Relaxed structures from a DFT study of C on O's site next to interstitial H in Al2O3 (R-3c)

They can include metastable forms and reference structures, such as a clean host or a free molecule. Learned potentials proposed many of the starting structures, and made any amorphous part.

A periodic cell (Al76CHO113, charge +1), relaxed in HSE06:
191
Lattice="4.7529 10.9763 -4.3267 7.1293 -9.6043 -4.3267 -11.8822 -1.372 -4.3267" pbc="T T T"
O -0.724 -1.471 -11.902
O 1.662 0.115 -11.873
O -0.91 1.372 -11.894
Al 0.007 0.002 -11.052
Al -0.001 -2.739 -10.576
Al -2.378 1.372 -10.59
Al 2.38 1.374 -10.556
O -4.04 -1.26 -9.755
O -4.037 1.254 -9.76
O -1.632 -5.355 -9.723
O -3.834 -4.108 -9.732
O 0.917 -4.105 -9.73
O 3.106 -2.851 -9.733
O -1.653 -2.848 -9.741
O 0.729 -1.253 -9.724
O 5.488 -1.258 -9.738
O -1.457 0.006 -9.736
O 3.3 0.003 -9.716
O 0.729 1.261 -9.712
O 5.494 1.258 -9.746
O -1.651 2.846 -9.729
O 3.106 2.845 -9.694
O -3.833 4.109 -9.746
O 0.926 4.102 -9.701
O -1.651 5.369 -9.732
Al -4.753 -5.468 -8.874
Al 0.011 -5.482 -8.885
Al -2.391 -1.37 -8.919
Al 2.38 -1.377 -8.899
Al 7.143 -1.362 -8.898
Al -4.757 2.737 -8.907
Al -0.012 2.734 -8.884
Al 4.779 2.744 -8.9
Al -2.38 6.854 -8.893
Al -4.725 -8.235 -8.353
Al -2.377 -4.119 -8.411
Al 2.364 -4.108 -8.416
Al -4.78 -0.01 -8.433
Al -0.012 -0.007 -8.411
Al 4.778 -0.018 -8.436
Al 9.517 0 -8.419
Al -2.387 4.117 -8.42
Al 2.372 4.102 -8.386
Al -4.752 8.237 -8.402
O -0.908 -9.597 -7.555
O -5.472 -6.751 -7.557
O -0.721 -6.748 -7.555
O 1.46 -5.485 -7.57
O -5.489 -4.233 -7.571
O -0.729 -4.234 -7.569
O 4.015 -4.223 -7.576
O -3.124 -2.642 -7.582
O 1.641 -2.619 -7.574
O 6.395 -2.613 -7.57
O -5.692 -1.377 -7.578
O -0.934 -1.386 -7.584
O 3.818 -1.354 -7.564
O 8.586 -1.364 -7.579
O -3.131 -0.127 -7.615
O 6.41 -0.106 -7.585
O -5.494 1.48 -7.587
O 4.082 1.475 -7.586
O 8.795 1.486 -7.595
O -3.322 2.736 -7.607
O 6.22 2.746 -7.578
O -5.482 4.01 -7.578
O -0.728 4.006 -7.575
O 8.797 4.005 -7.586
O -7.856 5.612 -7.572
O -3.107 5.597 -7.572
O 1.644 5.584 -7.557
O -5.674 6.865 -7.566
O -0.924 6.858 -7.572
O -3.103 8.119 -7.564
O -3.084 -8.338 -7.529
O -3.294 -5.483 -7.548
O 1.619 -0.077 -7.521
O -0.727 1.472 -7.538
O 1.436 2.697 -7.488
O 4.02 3.981 -7.549
Al -2.418 1.354 -6.799
Al 2.497 1.367 -6.815
Al 7.139 1.372 -6.75
Al -7.129 -6.86 -6.732
Al -2.365 -6.853 -6.706
Al 2.392 -6.859 -6.738
Al -4.778 -2.754 -6.735
Al -0.015 -2.759 -6.743
Al 4.746 -2.739 -6.73
Al 9.505 -2.725 -6.732
Al -7.125 1.368 -6.727
Al -4.757 5.492 -6.733
Al -0.005 5.497 -6.723
Al 4.756 5.473 -6.721
Al -2.368 9.605 -6.736
Al 2.387 -9.599 -6.262
Al 4.773 -5.482 -6.257
Al -2.419 -1.42 -6.294
Al 2.361 -1.38 -6.253
Al 7.117 -1.371 -6.254
Al -4.772 2.754 -6.269
Al 7.127 6.846 -6.252
Al -2.379 6.865 -6.254
Al -4.75 -5.499 -6.233
Al 0.004 -5.5 -6.245
Al -7.136 -1.38 -6.246
Al 4.759 2.749 -6.239
Al -9.441 2.778 -6.228
Al -0.085 2.785 -6.237
Al 2.378 6.856 -6.242
O -1.725 0.06 -5.481
O -1.764 2.684 -5.507
O 3.124 -8.119 -5.424
O 0.934 -6.864 -5.41
O 5.718 -6.858 -5.427
O -1.644 -5.613 -5.392
O 3.122 -5.605 -5.419
O 7.911 -5.562 -5.356
O -8.778 -4.016 -5.408
O -4.032 -4.016 -5.401
O 0.732 -4.022 -5.406
O 5.481 -3.996 -5.401
O -6.218 -2.755 -5.412
O -1.463 -2.764 -5.416
O 3.288 -2.741 -5.412
O -8.765 -1.489 -5.385
O -4.047 -1.505 -5.423
O 0.715 -1.521 -5.427
O 5.456 -1.469 -5.415
O -6.412 0.105 -5.412
O 3 0.15 -5.405
O -3.879 1.347 -5.45
O -8.561 1.383 -5.383
O 5.646 1.367 -5.411
O -6.399 2.637 -5.404
O 3.026 2.589 -5.41
O -4.05 4.237 -5.417
O 0.706 4.221 -5.383
O 5.473 4.222 -5.408
O -1.46 5.499 -5.409
O 3.294 5.48 -5.401
O 5.478 6.744 -5.409
O 0.728 6.751 -5.405
O 3.109 8.351 -5.409
O 0.942 9.617 -5.419
O 0.489 1.478 -4.863
Al 4.779 -8.227 -4.589
Al -2.388 -4.131 -4.564
Al 2.39 -4.13 -4.569
Al -0.162 -0.221 -4.588
Al -4.785 -0.032 -4.582
Al 4.72 0.004 -4.559
Al -2.414 4.151 -4.583
Al 4.759 8.237 -4.567
Al -9.467 0.002 -4.534
Al 2.372 4.121 -4.547
Al -2.482 1.335 -4.21
Al 2.393 -6.866 -4.093
Al -4.752 -2.758 -4.089
Al 0.007 -2.827 -4.08
Al 4.749 -2.745 -4.089
Al -7.12 1.383 -4.08
Al 0.002 5.512 -4.076
Al 4.755 5.5 -4.081
Al 2.338 1.359 -3.999
H -1 2.395 -3.731
C -0.487 1.466 -3.558
O 3.833 -4.121 -3.25
O -5.477 -1.267 -3.253
O -0.733 -1.322 -3.257
O 4.017 -1.264 -3.252
O -3.294 -0.013 -3.274
O -5.469 1.258 -3.252
O -3.091 2.844 -3.274
O 1.651 -5.391 -3.248
O -0.928 -4.148 -3.238
O -3.103 -2.867 -3.244
O 1.648 -2.88 -3.243
O 1.486 -0.061 -3.205
O 4.012 1.256 -3.238
O 1.736 2.909 -3.176
O 3.86 4.129 -3.241
O -0.909 4.179 -3.208
O 1.658 5.395 -3.238
Al -2.369 -1.375 -2.406
Al 2.388 -1.409 -2.383
Al 0.131 2.853 -2.276
Al 0.086 0.045 -1.93
O -1.604 -0.07 -1.152
O 0.929 -1.371 -1.069
O 0.778 1.509 -1.022

A periodic cell (Al76CHO113, net moment 1 μB), relaxed in HSE06:
191
Lattice="4.7529 10.9763 -4.3267 7.1293 -9.6043 -4.3267 -11.8822 -1.372 -4.3267" pbc="T T T"
O -0.725 -1.48 -11.901
O 1.663 0.11 -11.876
O -0.919 1.37 -11.881
Al 0.007 -0.004 -11.053
Al 0.001 -2.744 -10.58
Al -2.378 1.369 -10.58
Al 2.382 1.376 -10.556
O -1.634 -5.362 -9.729
O -3.83 -4.11 -9.733
O 0.923 -4.113 -9.736
O -1.65 -2.853 -9.741
O 3.106 -2.856 -9.735
O -4.032 -1.261 -9.746
O 0.729 -1.263 -9.735
O 5.481 -1.262 -9.734
O -1.455 -0.002 -9.74
O 3.302 0 -9.726
O -4.031 1.259 -9.746
O 0.73 1.258 -9.729
O 5.484 1.259 -9.733
O -1.651 2.855 -9.737
O 3.112 2.857 -9.717
O -3.834 4.117 -9.739
O 0.925 4.118 -9.724
O -1.653 5.377 -9.732
Al -4.751 -5.47 -8.875
Al 0.01 -5.483 -8.888
Al -2.383 -1.371 -8.909
Al 2.378 -1.375 -8.893
Al 7.132 -1.367 -8.895
Al -4.756 2.742 -8.903
Al -0.001 2.742 -8.899
Al 4.76 2.743 -8.888
Al -2.382 6.859 -8.891
Al -2.372 -4.115 -8.413
Al 2.379 -4.116 -8.415
Al -4.767 -0.004 -8.425
Al -0.001 -0.008 -8.417
Al 4.753 -0.001 -8.41
Al 9.509 0.005 -8.42
Al -2.379 4.116 -8.415
Al 2.378 4.111 -8.401
Al -4.753 8.236 -8.409
Al -4.732 -8.235 -8.342
O -0.911 -9.599 -7.56
O -5.472 -6.743 -7.55
O -0.722 -6.744 -7.563
O -3.292 -5.477 -7.557
O 1.46 -5.487 -7.571
O -5.484 -4.227 -7.568
O -0.724 -4.229 -7.572
O 4.024 -4.227 -7.572
O -3.114 -2.637 -7.578
O 1.65 -2.636 -7.575
O 6.402 -2.622 -7.569
O -5.683 -1.375 -7.575
O -0.925 -1.385 -7.588
O 3.831 -1.374 -7.57
O 8.586 -1.366 -7.576
O -3.119 -0.12 -7.603
O 1.645 -0.115 -7.569
O 6.401 -0.108 -7.575
O -5.488 1.482 -7.58
O -0.729 1.48 -7.59
O 4.024 1.481 -7.565
O 8.78 1.486 -7.578
O -3.31 2.738 -7.592
O 1.453 2.738 -7.564
O 6.209 2.743 -7.575
O -5.481 4.008 -7.576
O -0.724 4.007 -7.581
O 4.026 4.001 -7.563
O 8.781 4.005 -7.573
O -7.856 5.606 -7.573
O -3.105 5.597 -7.571
O 1.648 5.594 -7.564
O -5.673 6.862 -7.573
O -0.923 6.856 -7.568
O -3.105 8.117 -7.568
O -3.085 -8.333 -7.528
Al -2.384 1.36 -6.778
Al -7.132 -6.859 -6.728
Al 2.384 -6.861 -6.733
Al -2.366 -6.848 -6.712
Al -4.765 -2.746 -6.73
Al -0.001 -2.75 -6.736
Al 4.754 -2.745 -6.729
Al 9.507 -2.731 -6.732
Al -7.128 1.366 -6.731
Al 2.374 1.366 -6.723
Al 7.13 1.373 -6.738
Al -4.753 5.49 -6.731
Al -0.001 5.485 -6.724
Al 4.754 5.483 -6.728
Al -2.378 9.599 -6.724
Al 2.378 -9.609 -6.254
Al 4.765 -5.485 -6.252
Al -7.138 -1.378 -6.253
Al -2.395 -1.399 -6.278
Al 2.378 -1.377 -6.254
Al 7.124 -1.371 -6.253
Al -4.761 2.748 -6.262
Al -0.011 2.743 -6.271
Al 7.128 6.86 -6.252
Al -4.752 -5.489 -6.237
Al 0.006 -5.492 -6.246
Al 4.745 2.742 -6.246
Al -9.46 2.766 -6.24
Al -2.375 6.859 -6.248
Al 2.376 6.86 -6.247
O -1.684 0.083 -5.48
O -1.691 2.655 -5.48
O 3.115 -8.121 -5.418
O 0.928 -6.863 -5.408
O 5.695 -6.828 -5.365
O -1.644 -5.602 -5.401
O 3.112 -5.603 -5.412
O 7.903 -5.567 -5.362
O -8.782 -4.006 -5.407
O -4.029 -4.009 -5.402
O 0.731 -4.013 -5.407
O 5.484 -3.998 -5.398
O -6.215 -2.75 -5.41
O -1.46 -2.757 -5.419
O 3.297 -2.747 -5.409
O -8.774 -1.483 -5.398
O -4.039 -1.497 -5.42
O 0.726 -1.505 -5.423
O 5.476 -1.48 -5.408
O -6.412 0.106 -5.412
O 3.092 0.11 -5.408
O -8.568 1.382 -5.391
O -3.865 1.351 -5.433
O 0.891 1.36 -5.397
O 5.667 1.371 -5.41
O -6.397 2.635 -5.406
O 3.092 2.629 -5.401
O -4.03 4.228 -5.414
O 0.719 4.216 -5.396
O 5.478 4.227 -5.411
O -1.455 5.489 -5.405
O 3.296 5.487 -5.403
O 0.728 6.747 -5.405
O 5.48 6.751 -5.41
O 3.107 8.346 -5.411
O 0.925 9.606 -5.413
Al 4.764 -8.226 -4.572
Al -2.379 -4.12 -4.564
Al 2.381 -4.122 -4.568
Al -0.052 -0.071 -4.604
Al -4.785 -0.03 -4.574
Al 4.741 0.001 -4.567
Al -2.381 4.117 -4.572
Al 2.376 4.118 -4.556
Al 4.754 8.241 -4.572
Al -9.472 0.004 -4.533
Al -2.476 1.324 -4.169
Al 2.381 -6.863 -4.089
Al -4.754 -2.755 -4.084
Al 0.001 -2.769 -4.086
Al 4.749 -2.743 -4.087
Al -7.123 1.382 -4.082
Al 2.356 1.371 -4.074
Al 0.001 5.497 -4.077
Al 4.755 5.496 -4.087
H -0.597 2.233 -3.875
O -0.728 -1.29 -3.265
O -3.331 -0.032 -3.266
C -0.74 1.357 -3.254
O -3.106 2.854 -3.267
O 1.651 -5.381 -3.247
O -0.923 -4.128 -3.244
O 3.833 -4.117 -3.246
O -3.104 -2.861 -3.245
O 1.649 -2.862 -3.245
O -5.495 -1.272 -3.25
O 4.019 -1.263 -3.244
O 1.462 -0.007 -3.242
O -5.48 1.257 -3.247
O 4.017 1.259 -3.244
O 1.687 2.878 -3.209
O 3.848 4.126 -3.238
O -0.909 4.161 -3.206
O 1.657 5.386 -3.239
Al -2.362 -1.369 -2.414
Al 2.37 -1.377 -2.398
Al 0.089 2.829 -2.259
Al 0.035 0.06 -1.907
O 0.922 -1.358 -1.079
O -1.639 -0.105 -1.086
O 0.775 1.511 -0.989

A periodic cell (Al76CHO113, charge -1), relaxed in HSE06:
191
Lattice="4.7529 10.9763 -4.3267 7.1293 -9.6043 -4.3267 -11.8822 -1.372 -4.3267" pbc="T T T"
O -0.726 -1.474 -11.899
O 1.656 0.107 -11.883
O -0.932 1.383 -11.885
Al 0 0.008 -11.059
Al 0.005 -2.739 -10.579
Al -2.373 1.377 -10.575
Al 2.378 1.372 -10.572
O -1.656 -5.362 -9.724
O -3.838 -4.094 -9.711
O 0.922 -4.115 -9.736
O 3.104 -2.854 -9.739
O -1.645 -2.845 -9.734
O -4.02 -1.258 -9.736
O 0.727 -1.26 -9.737
O 5.483 -1.263 -9.736
O -1.455 0.001 -9.735
O 3.302 -0.006 -9.74
O -4.019 1.263 -9.734
O 0.727 1.26 -9.733
O 5.488 1.256 -9.745
O -1.652 2.859 -9.727
O 3.106 2.856 -9.736
O -3.83 4.119 -9.733
O 0.92 4.118 -9.728
O -1.652 5.382 -9.724
Al -4.767 -5.467 -8.868
Al -0.006 -5.49 -8.898
Al -2.375 -1.369 -8.892
Al 2.377 -1.373 -8.899
Al 7.133 -1.378 -8.89
Al -4.75 2.744 -8.892
Al -0.001 2.745 -8.885
Al 4.756 2.738 -8.906
Al -2.378 6.865 -8.891
Al -4.753 -8.215 -8.414
Al -2.38 -4.116 -8.409
Al 2.371 -4.117 -8.414
Al -4.751 0.002 -8.413
Al 0.001 0.001 -8.414
Al 4.76 -0.01 -8.423
Al 9.506 0.005 -8.415
Al -2.373 4.118 -8.406
Al 2.381 4.116 -8.412
Al -4.754 8.238 -8.417
O -0.918 -9.607 -7.561
O -3.105 -8.344 -7.551
O -0.725 -6.74 -7.559
O 1.453 -5.485 -7.57
O -5.491 -4.223 -7.562
O -0.728 -4.223 -7.571
O 4.006 -4.218 -7.566
O -3.102 -2.63 -7.566
O 1.644 -2.635 -7.575
O 6.402 -2.63 -7.57
O -5.659 -1.38 -7.577
O -0.921 -1.371 -7.573
O 3.834 -1.379 -7.578
O 8.585 -1.352 -7.565
O -3.103 -0.111 -7.573
O 1.659 -0.121 -7.594
O 6.403 -0.113 -7.574
O -5.472 1.486 -7.571
O -0.734 1.484 -7.581
O 4.04 1.471 -7.607
O 8.778 1.487 -7.572
O -3.292 2.745 -7.567
O 1.455 2.744 -7.587
O 6.218 2.738 -7.581
O -5.461 4.015 -7.578
O -0.728 4.004 -7.567
O 4.041 4.006 -7.595
O 8.773 4.008 -7.569
O -7.846 5.619 -7.569
O -3.103 5.603 -7.57
O 1.651 5.597 -7.57
O -5.668 6.866 -7.571
O -0.921 6.858 -7.569
O -3.103 8.121 -7.575
O -5.496 -6.742 -7.542
O -3.3 -5.47 -7.543
Al 2.391 1.373 -6.767
Al -7.136 -6.858 -6.721
Al -2.38 -6.856 -6.727
Al 2.372 -6.861 -6.733
Al -4.753 -2.744 -6.726
Al -0.003 -2.745 -6.729
Al 4.753 -2.743 -6.731
Al 9.513 -2.719 -6.725
Al -7.142 1.388 -6.735
Al -2.371 1.371 -6.729
Al 7.136 1.368 -6.73
Al -4.749 5.492 -6.73
Al 0.003 5.482 -6.717
Al 4.752 5.479 -6.727
Al -2.376 9.603 -6.733
Al 2.379 -9.608 -6.254
Al -0.003 -5.489 -6.252
Al -7.132 -1.363 -6.26
Al -2.379 -1.376 -6.251
Al 2.37 -1.377 -6.257
Al 4.776 2.742 -6.273
Al -9.577 2.781 -6.255
Al -4.757 -5.491 -6.237
Al 4.743 -5.476 -6.248
Al 7.128 -1.371 -6.248
Al -4.751 2.746 -6.25
Al 0.014 2.739 -6.232
Al 2.38 6.842 -6.236
Al -2.372 6.857 -6.249
Al 7.128 6.86 -6.25
O 0.909 1.311 -5.487
O 3.145 2.611 -5.503
O 3.105 -8.122 -5.41
O 0.925 -6.863 -5.414
O 5.656 -6.857 -5.41
O -1.649 -5.598 -5.404
O 3.099 -5.598 -5.406
O -8.779 -4.002 -5.409
O -4.031 -4.003 -5.4
O 0.725 -4.01 -5.407
O 5.466 -3.993 -5.397
O -1.461 -2.751 -5.409
O -6.212 -2.74 -5.409
O 3.289 -2.743 -5.406
O -8.785 -1.473 -5.413
O -4.026 -1.487 -5.407
O 0.719 -1.497 -5.417
O 5.478 -1.48 -5.409
O -6.397 0.11 -5.412
O -1.659 0.102 -5.414
O 3.115 0.094 -5.428
O -3.833 1.369 -5.408
O 5.689 1.369 -5.42
O -6.383 2.639 -5.396
O -1.644 2.627 -5.4
O -4.021 4.231 -5.407
O 0.732 4.236 -5.412
O 5.502 4.228 -5.428
O -1.458 5.491 -5.407
O 3.307 5.472 -5.406
O 0.726 6.754 -5.412
O 5.483 6.752 -5.407
O 3.102 8.336 -5.403
O 0.918 9.601 -5.409
O 7.825 -5.56 -5.318
O -8.552 1.396 -5.348
Al 4.754 -8.232 -4.565
Al -2.38 -4.118 -4.558
Al 2.371 -4.117 -4.564
Al -4.76 -0.005 -4.57
Al -0.011 -0.008 -4.566
Al 4.76 0.006 -4.568
Al -2.374 4.121 -4.561
Al 4.752 8.236 -4.565
Al -9.512 0.01 -4.548
Al 2.414 4.042 -4.529
Al 2.362 1.338 -4.165
Al 2.378 -6.86 -4.089
Al -0.004 -2.751 -4.085
Al -4.754 -2.748 -4.083
Al 4.743 -2.74 -4.086
Al -7.131 1.375 -4.085
Al -2.395 1.362 -4.086
Al 0.025 5.476 -4.073
Al 4.764 5.501 -4.088
O 1.437 -0.054 -3.271
O 4.062 1.244 -3.267
O 1.649 -5.379 -3.246
O -0.921 -4.123 -3.241
O 3.828 -4.115 -3.241
O -3.107 -2.862 -3.243
O 1.646 -2.867 -3.244
O -5.485 -1.267 -3.248
O -0.741 -1.286 -3.244
O 4.023 -1.264 -3.244
O -3.312 -0.012 -3.246
O -0.788 1.207 -3.231
O -5.483 1.257 -3.244
C 1.649 2.814 -3.212
O -3.117 2.854 -3.248
O -0.968 4.145 -3.236
O 3.914 4.16 -3.238
O 1.649 5.463 -3.235
H 2.195 2.217 -2.495
Al -2.379 -1.381 -2.403
Al 2.37 -1.375 -2.41
Al -0.054 2.733 -2.427
Al -0.001 0.001 -1.923
O 0.92 -1.377 -1.08
O -1.657 -0.122 -1.075
O 0.693 1.449 -1.01

A periodic cell (Al76CHO113, charge +1), relaxed in DD-r2SCAN (32.2% exact exchange):
191
Lattice="4.7188 10.8976 -4.2966 7.0782 -9.5354 -4.2966 -11.797 -1.3622 -4.2966" pbc="T T T"
O -0.719 -1.459 -11.82
O 1.649 0.115 -11.793
O -0.903 1.364 -11.812
Al 0.006 0.003 -10.976
Al -0.001 -2.718 -10.504
Al -2.361 1.364 -10.518
Al 2.363 1.366 -10.485
O -1.62 -5.315 -9.657
O -3.808 -4.077 -9.665
O 0.909 -4.073 -9.663
O -1.641 -2.825 -9.674
O 3.084 -2.828 -9.666
O -4.011 -1.249 -9.688
O 0.724 -1.243 -9.657
O 5.449 -1.248 -9.672
O -1.447 0.008 -9.67
O 3.275 0.005 -9.65
O -4.008 1.248 -9.692
O 5.455 1.252 -9.679
O -1.639 2.827 -9.663
O -3.807 4.082 -9.679
O -1.639 5.333 -9.666
O 0.724 1.255 -9.646
O 3.084 2.826 -9.628
O 0.918 4.074 -9.635
Al -2.374 -1.358 -8.857
Al -4.719 -5.427 -8.812
Al 0.01 -5.44 -8.824
Al 2.362 -1.364 -8.837
Al 7.092 -1.349 -8.836
Al -4.723 2.72 -8.846
Al -0.013 2.717 -8.822
Al 4.744 2.726 -8.838
Al -2.363 6.807 -8.831
Al -2.36 -4.087 -8.355
Al 2.347 -4.076 -8.359
Al -4.746 -0.008 -8.376
Al -0.013 -0.005 -8.355
Al 4.743 -0.015 -8.378
Al 9.448 0.002 -8.363
Al -2.37 4.089 -8.363
Al -4.691 -8.173 -8.298
Al 2.355 4.074 -8.33
Al -4.718 8.179 -8.345
O -3.109 -0.124 -7.563
O -3.298 2.718 -7.555
O -0.901 -9.527 -7.504
O -3.063 -8.276 -7.478
O -5.434 -6.702 -7.506
O -0.716 -6.699 -7.504
O -3.27 -5.441 -7.496
O 1.449 -5.444 -7.518
O -5.45 -4.2 -7.519
O -0.724 -4.201 -7.517
O 3.985 -4.19 -7.525
O -3.102 -2.622 -7.53
O 1.629 -2.6 -7.523
O 6.348 -2.593 -7.519
O -5.65 -1.365 -7.526
O -0.927 -1.374 -7.532
O 8.525 -1.352 -7.528
O 3.791 -1.342 -7.512
O 1.607 -0.074 -7.47
O 6.363 -0.103 -7.534
O -5.455 1.47 -7.536
O -0.723 1.463 -7.488
O 4.051 1.466 -7.533
O 8.731 1.477 -7.543
O 6.175 2.729 -7.526
O -5.443 3.984 -7.526
O -0.723 3.979 -7.523
O 3.99 3.956 -7.498
O 8.733 3.979 -7.534
O 1.631 5.545 -7.505
O -7.8 5.572 -7.52
O -3.086 5.558 -7.521
O -5.633 6.818 -7.514
O -0.917 6.81 -7.52
O -3.081 8.064 -7.513
O 1.426 2.68 -7.438
Al -2.4 1.346 -6.752
Al 2.476 1.358 -6.766
Al -7.078 -6.809 -6.685
Al -2.349 -6.802 -6.66
Al 2.374 -6.808 -6.692
Al -4.743 -2.732 -6.688
Al -0.015 -2.738 -6.696
Al 4.712 -2.717 -6.684
Al 9.437 -2.703 -6.685
Al -7.075 1.36 -6.68
Al 7.087 1.364 -6.703
Al 4.721 5.435 -6.675
Al -4.723 5.455 -6.686
Al -0.006 5.459 -6.677
Al -2.352 9.538 -6.689
Al -2.402 -1.407 -6.252
Al 2.369 -9.528 -6.22
Al -4.717 -5.458 -6.192
Al 0.003 -5.459 -6.204
Al 4.738 -5.44 -6.215
Al -7.086 -1.368 -6.205
Al 2.344 -1.369 -6.21
Al 7.065 -1.359 -6.212
Al -4.738 2.737 -6.228
Al 4.724 2.732 -6.197
Al -9.374 2.761 -6.186
Al -0.083 2.765 -6.195
Al -2.362 6.818 -6.213
Al 2.361 6.809 -6.201
Al 7.076 6.799 -6.21
O -1.752 2.667 -5.47
O 3.102 -8.059 -5.387
O 0.926 -6.813 -5.373
O 5.676 -6.806 -5.391
O -1.632 -5.57 -5.356
O 3.1 -5.562 -5.382
O -8.715 -3.986 -5.371
O -4.003 -3.986 -5.365
O 0.727 -3.992 -5.369
O 5.441 -3.966 -5.364
O -6.174 -2.733 -5.375
O -1.454 -2.742 -5.379
O 3.263 -2.72 -5.375
O -4.017 -1.491 -5.387
O 0.71 -1.508 -5.39
O 5.417 -1.456 -5.378
O -6.367 0.105 -5.376
O -1.712 0.062 -5.444
O 2.98 0.149 -5.368
O -3.854 1.339 -5.413
O 5.604 1.359 -5.375
O -6.353 2.621 -5.368
O 3.005 2.574 -5.374
O -4.021 4.208 -5.38
O 5.434 4.193 -5.372
O 3.269 5.442 -5.365
O -1.451 5.462 -5.372
O 0.723 6.706 -5.369
O 5.439 6.698 -5.373
O 3.087 8.292 -5.372
O 0.934 9.55 -5.382
O 7.854 -5.519 -5.319
O -8.703 -1.476 -5.349
O -8.502 1.375 -5.347
O 0.701 4.192 -5.346
O 0.49 1.469 -4.84
Al 4.744 -8.165 -4.557
Al -0.157 -0.216 -4.558
Al -4.752 -0.03 -4.551
Al -2.397 4.123 -4.552
Al -2.371 -4.099 -4.532
Al 2.372 -4.099 -4.538
Al -9.4 0.004 -4.503
Al 4.686 0.006 -4.529
Al 2.355 4.093 -4.516
Al 4.724 8.179 -4.535
Al -2.467 1.328 -4.185
Al 2.375 -6.814 -4.066
Al 0.007 -2.804 -4.053
Al -4.719 -2.736 -4.063
Al 4.714 -2.723 -4.063
Al -7.069 1.375 -4.053
Al 4.72 5.462 -4.055
Al 2.321 1.352 -3.974
Al 0.002 5.475 -4.05
H -0.992 2.376 -3.705
C -0.486 1.457 -3.532
O -3.27 -0.01 -3.253
O -3.07 2.825 -3.253
O 1.638 -5.351 -3.226
O -0.921 -4.116 -3.217
O 3.806 -4.089 -3.229
O 1.636 -2.857 -3.222
O -3.081 -2.843 -3.223
O -5.439 -1.257 -3.231
O -0.728 -1.31 -3.236
O 3.987 -1.254 -3.231
O 1.475 -0.059 -3.184
O 3.982 1.25 -3.217
O -5.43 1.252 -3.231
O 1.722 2.89 -3.154
O 3.833 4.102 -3.219
O -0.901 4.152 -3.187
O 1.646 5.36 -3.216
Al -2.352 -1.363 -2.391
Al 2.371 -1.397 -2.368
Al 0.13 2.839 -2.261
Al 0.085 0.042 -1.915
O 0.921 -1.361 -1.062
O -1.593 -0.068 -1.143
O 0.772 1.499 -1.017
